Relaxed surfaces of CaNiIn4 (Cmcm)

Miller indices refer to the conventional cell with roughly a = 4.4 Å, b = 16.5 Å, c = 7.3 Å. A slab's termination, or an adsorbate's site, needn't be the most stable one. Unless it was free, the lattice is the bulk crystal's, which may come from another functional.

A (112) slab with O added as an adsorbate (6 Ca, 24 In, 6 Ni and 1 O atoms), relaxed in RPBE with the first 21 atoms held:
37
Lattice="8.83 0 0 -2.3015 11.5136 0 0 0 22.3354" pbc="T T F"
In 3.333 11.233 6.219
In 4.626 4.839 6.627
Ni 4.621 2.165 6.735
In 7.161 2.608 6.67
Ca 5.038 8.307 6.906
In 7.663 5.758 6.971
In -0.409 8.868 7.063
In 2.033 6.779 7.207
In 6.501 11.459 7.15
Ca 1.578 3.373 7.389
In 3.009 0.371 7.724
Ni 2.104 9.409 7.753
In 4.599 2.954 9.19
Ni 3.309 5.449 9.209
Ca 6.143 0.01 9.604
In 5.882 5.932 9.639
In 3.431 8.183 9.754
In 7.679 3.3 9.918
In 6.528 9.057 9.918
In 0.795 9.931 10.081
In 0.646 0.668 10.196
Ni 3.235 1.136 10.627
In 1.916 3.596 10.621
Ca 0.309 6.606 10.658
In 3.435 6.059 12.033
Ni 2.149 8.569 12.081
Ca 4.963 3.032 12.473
O 0.445 7.722 12.595
In 2.211 11.201 12.613
In 4.663 9.083 12.722
In 7.739 0.61 12.869
In 6.347 6.3 12.911
Ca -0.748 9.488 12.986
In -0.561 3.692 13.068
Ni 2.023 4.14 13.129
In 1.943 1.505 13.249
In 1.054 6.311 14.319

A (112) slab with O added as an adsorbate (6 Ca, 24 In, 6 Ni and 1 O atoms), relaxed in RPBE with the first 21 atoms held:
37
Lattice="8.83 0 0 -2.3015 11.5136 0 0 0 22.3354" pbc="T T F"
In 3.333 11.233 6.219
In 4.626 4.839 6.627
Ni 4.621 2.165 6.735
In 7.161 2.608 6.67
Ca 5.038 8.307 6.906
In 7.663 5.758 6.971
In -0.409 8.868 7.063
In 2.033 6.779 7.207
In 6.501 11.459 7.15
Ca 1.578 3.373 7.389
In 3.009 0.371 7.724
Ni 2.104 9.409 7.753
In 4.599 2.954 9.19
Ni 3.309 5.449 9.209
Ca 6.143 0.01 9.604
In 5.882 5.932 9.639
In 3.431 8.183 9.754
In 7.679 3.3 9.918
In 6.528 9.057 9.918
In 0.795 9.931 10.081
In 0.646 0.668 10.196
Ca 0.39 6.572 10.241
Ni 3.232 1.154 10.625
In 1.93 3.627 10.669
In 3.521 6.22 12.111
Ni 2.096 8.694 12.068
Ca 4.994 3.239 12.437
In 2.158 11.325 12.63
In 6.551 6.679 12.689
In 4.593 9.204 12.687
In 7.588 0.901 12.854
Ni 1.903 4.478 13.125
Ca -0.914 9.935 13.065
In -0.62 4.043 13.169
In 2.107 1.916 13.497
In 0.874 6.912 13.607
O 0.66 0.341 13.774

A (112) slab with O added as an adsorbate (6 Ca, 24 In, 6 Ni and 1 O atoms), relaxed in RPBE with the first 21 atoms held:
37
Lattice="8.83 0 0 -2.3015 11.5136 0 0 0 22.3354" pbc="T T F"
In 3.333 11.233 6.219
In 4.626 4.839 6.627
Ni 4.621 2.165 6.735
In 7.161 2.608 6.67
Ca 5.038 8.307 6.906
In 7.663 5.758 6.971
In -0.409 8.868 7.063
In 2.033 6.779 7.207
In 6.501 11.459 7.15
Ca 1.578 3.373 7.389
In 3.009 0.371 7.724
Ni 2.104 9.409 7.753
In 4.599 2.954 9.19
Ni 3.309 5.449 9.209
Ca 6.143 0.01 9.604
In 5.882 5.932 9.639
In 3.431 8.183 9.754
In 7.679 3.3 9.918
In 6.528 9.057 9.918
In 0.795 9.931 10.081
In 0.646 0.668 10.196
Ca 0.393 6.574 10.202
Ni 3.151 1.117 10.522
In 1.955 3.613 10.661
O 5.988 0.734 11.894
In 3.614 5.979 12.054
Ni 2.127 8.433 12.078
Ca 5.248 2.782 12.366
In 6.639 6.337 12.702
In 4.678 8.908 12.775
In 2.088 10.955 12.75
In 7.965 0.434 12.95
Ca -0.792 9.468 12.925
In 2.151 1.597 13.167
Ni 2.059 4.213 13.18
In -0.466 3.693 13.267
In 0.948 6.581 13.587

A (112) slab (6 Ca, 24 In and 6 Ni atoms), relaxed in RPBE with the first 21 atoms held:
36
Lattice="8.83 0 0 -2.3015 11.5136 0 0 0 22.3354" pbc="T T F"
In 3.333 11.233 6.219
In 4.626 4.839 6.627
Ni 4.621 2.165 6.735
In 7.161 2.608 6.67
Ca 5.038 8.307 6.906
In 7.663 5.758 6.971
In -0.409 8.868 7.063
In 2.033 6.779 7.207
In 6.501 11.459 7.15
Ca 1.578 3.373 7.389
In 3.009 0.371 7.724
Ni 2.104 9.409 7.753
In 4.599 2.954 9.19
Ni 3.309 5.449 9.209
Ca 6.143 0.01 9.604
In 5.882 5.932 9.639
In 3.431 8.183 9.754
In 7.679 3.3 9.918
In 6.528 9.057 9.918
In 0.795 9.931 10.081
In 0.646 0.668 10.196
Ca 0.386 6.585 10.235
Ni 3.219 1.149 10.633
In 1.938 3.643 10.646
In 3.545 6.224 12.126
Ni 2.135 8.695 12.076
Ca 4.958 3.214 12.46
In 2.209 11.327 12.623
In 6.572 6.651 12.694
In 4.648 9.236 12.756
In 7.7 0.849 12.853
Ca -0.796 9.8 12.926
Ni 1.928 4.431 13.106
In 1.903 1.763 13.226
In -0.615 3.984 13.152
In 0.9 6.871 13.6

A (112) slab with CO added as an adsorbate (1 C, 6 Ca, 24 In, 6 Ni and 1 O atoms), relaxed in RPBE with the first 21 atoms held:
38
Lattice="8.83 0 0 -2.3015 11.5136 0 0 0 22.3354" pbc="T T F"
In 3.333 11.233 6.219
In 4.626 4.839 6.627
Ni 4.621 2.165 6.735
In 7.161 2.608 6.67
Ca 5.038 8.307 6.906
In 7.663 5.758 6.971
In -0.409 8.868 7.063
In 2.033 6.779 7.207
In 6.501 11.459 7.15
Ca 1.578 3.373 7.389
In 3.009 0.371 7.724
Ni 2.104 9.409 7.753
In 4.599 2.954 9.19
Ni 3.309 5.449 9.209
Ca 6.143 0.01 9.604
In 5.882 5.932 9.639
In 3.431 8.183 9.754
In 7.679 3.3 9.918
In 6.528 9.057 9.918
In 0.795 9.931 10.081
In 0.646 0.668 10.196
Ca 0.381 6.582 10.209
Ni 3.225 1.152 10.632
In 1.945 3.66 10.725
In 3.52 6.191 12.049
Ni 2.122 8.646 12.081
Ca 4.98 3.195 12.48
In 2.21 11.285 12.626
In 6.549 6.555 12.672
In 7.66 0.812 12.818
In 4.637 9.176 12.787
Ca -0.792 9.714 12.932
In 1.875 1.604 13.143
In -0.527 3.935 13.151
Ni 2.099 4.319 13.362
In 0.893 6.808 13.576
C 2.958 4.254 14.894
O 3.514 4.222 15.924

A (112) slab with N added as an adsorbate (6 Ca, 24 In, 1 N and 6 Ni atoms), relaxed in RPBE with the first 21 atoms held:
37
Lattice="8.83 0 0 -2.3015 11.5136 0 0 0 22.3354" pbc="T T F"
In 3.333 11.233 6.219
In 4.626 4.839 6.627
Ni 4.621 2.165 6.735
In 7.161 2.608 6.67
Ca 5.038 8.307 6.906
In 7.663 5.758 6.971
In -0.409 8.868 7.063
In 2.033 6.779 7.207
In 6.501 11.459 7.15
Ca 1.578 3.373 7.389
In 3.009 0.371 7.724
Ni 2.104 9.409 7.753
In 4.599 2.954 9.19
Ni 3.309 5.449 9.209
Ca 6.143 0.01 9.604
In 5.882 5.932 9.639
In 3.431 8.183 9.754
In 7.679 3.3 9.918
In 6.528 9.057 9.918
In 0.795 9.931 10.081
In 0.646 0.668 10.196
Ca 0.315 6.603 10.525
Ni 3.241 1.111 10.629
In 1.928 3.592 10.645
In 3.455 6.058 12.042
Ni 2.103 8.571 12.097
Ca 4.985 3.045 12.478
N 0.505 7.761 12.559
In 2.263 11.213 12.604
In 4.676 9.052 12.708
In 6.449 6.336 12.84
In 7.752 0.578 12.874
Ca -0.772 9.56 12.989
In -0.533 3.642 13.11
In 1.982 1.493 13.243
Ni 2.062 4.117 13.16
In 0.971 6.293 14.123

A (112) slab with N added as an adsorbate (6 Ca, 24 In, 1 N and 6 Ni atoms), relaxed in RPBE with the first 21 atoms held:
37
Lattice="8.83 0 0 -2.3015 11.5136 0 0 0 22.3354" pbc="T T F"
In 3.333 11.233 6.219
In 4.626 4.839 6.627
Ni 4.621 2.165 6.735
In 7.161 2.608 6.67
Ca 5.038 8.307 6.906
In 7.663 5.758 6.971
In -0.409 8.868 7.063
In 2.033 6.779 7.207
In 6.501 11.459 7.15
Ca 1.578 3.373 7.389
In 3.009 0.371 7.724
Ni 2.104 9.409 7.753
In 4.599 2.954 9.19
Ni 3.309 5.449 9.209
Ca 6.143 0.01 9.604
In 5.882 5.932 9.639
In 3.431 8.183 9.754
In 7.679 3.3 9.918
In 6.528 9.057 9.918
In 0.795 9.931 10.081
In 0.646 0.668 10.196
Ca 0.385 6.595 10.202
Ni 3.191 1.138 10.57
In 1.92 3.646 10.666
N 4.954 1.293 11.116
In 3.585 6.154 12.131
Ni 2.155 8.645 12.058
Ca 5.062 3.116 12.49
In 6.62 6.558 12.7
In 4.718 9.143 12.703
In 2.274 11.232 12.825
Ca -0.742 9.707 12.939
In 7.823 0.74 13.058
Ni 1.995 4.334 13.135
In -0.545 3.891 13.162
In 2.029 1.681 13.289
In 0.947 6.777 13.569
